Relaxed surfaces of ThIr (Cmcm)

Miller indices refer to the conventional cell with roughly a = 3.9 Å, b = 11.2 Å, c = 4.3 Å. A slab's termination, or an adsorbate's site, needn't be the most stable one. Unless it was free, the lattice is the bulk crystal's, which may come from another functional.

A (010) slab with H added as an adsorbate (HIr16Th16), relaxed in RPBE with the first 16 atoms held:
33
Lattice="0 8.4576 0 -7.9026 -4.2288 0 0 0 24.868" pbc="T T F"
Ir -3.951 1.057 6.759
Ir 0 1.057 6.759
Ir -3.951 5.286 6.759
Ir 0 5.286 6.759
Th -5.927 -1.057 7.022
Th -1.976 -1.057 7.022
Th -5.927 3.172 7.022
Th -1.976 3.172 7.022
Th -3.951 1.057 9.595
Th 0 1.057 9.595
Th -3.951 5.286 9.595
Th 0 5.286 9.595
Ir -5.927 -1.057 10.022
Ir -1.976 -1.057 10.022
Ir -5.927 3.172 10.022
Ir -1.976 3.172 10.022
Ir -5.925 -3.158 12.339
Ir -5.926 1.041 12.339
Ir -1.977 1.041 12.339
Ir -1.978 5.3 12.339
Th -3.951 -1.058 12.689
Th -7.877 3.17 12.778
Th -3.951 3.17 12.786
Th -0.025 3.17 12.778
Th -5.904 -3.109 15.377
Th -5.903 0.99 15.375
Th -2 0.99 15.375
Th -1.999 5.349 15.377
Ir -7.854 3.17 15.598
Ir -3.951 3.168 15.59
Ir -0.049 3.17 15.598
Ir -3.951 -1.062 15.784
H -3.951 -1.125 17.445

A (010) slab with S added as an adsorbate (Ir16STh16), relaxed in RPBE with the first 16 atoms held:
33
Lattice="0 8.4576 0 -7.9026 -4.2288 0 0 0 24.868" pbc="T T F"
Ir -3.951 1.057 6.759
Ir 0 1.057 6.759
Ir -3.951 5.286 6.759
Ir 0 5.286 6.759
Th -5.927 -1.057 7.022
Th -1.976 -1.057 7.022
Th -5.927 3.172 7.022
Th -1.976 3.172 7.022
Th -3.951 1.057 9.595
Th 0 1.057 9.595
Th -3.951 5.286 9.595
Th 0 5.286 9.595
Ir -5.927 -1.057 10.022
Ir -1.976 -1.057 10.022
Ir -5.927 3.172 10.022
Ir -1.976 3.172 10.022
Ir -5.927 1.058 12.33
Ir -1.976 1.057 12.325
Ir -5.927 5.285 12.33
Ir -1.976 5.286 12.325
Th -3.94 -1.057 12.784
Th -7.897 3.172 12.76
Th -3.957 3.172 12.76
Th -0.011 3.172 12.784
Th -1.976 1.057 15.338
Th -1.976 5.286 15.338
Th -5.927 1.104 15.44
Th -5.927 5.239 15.44
Ir -3.926 3.172 15.624
Ir -0.026 7.4 15.624
Ir -3.925 -1.057 15.666
Ir -0.026 3.172 15.666
S -5.927 -1.057 17.314
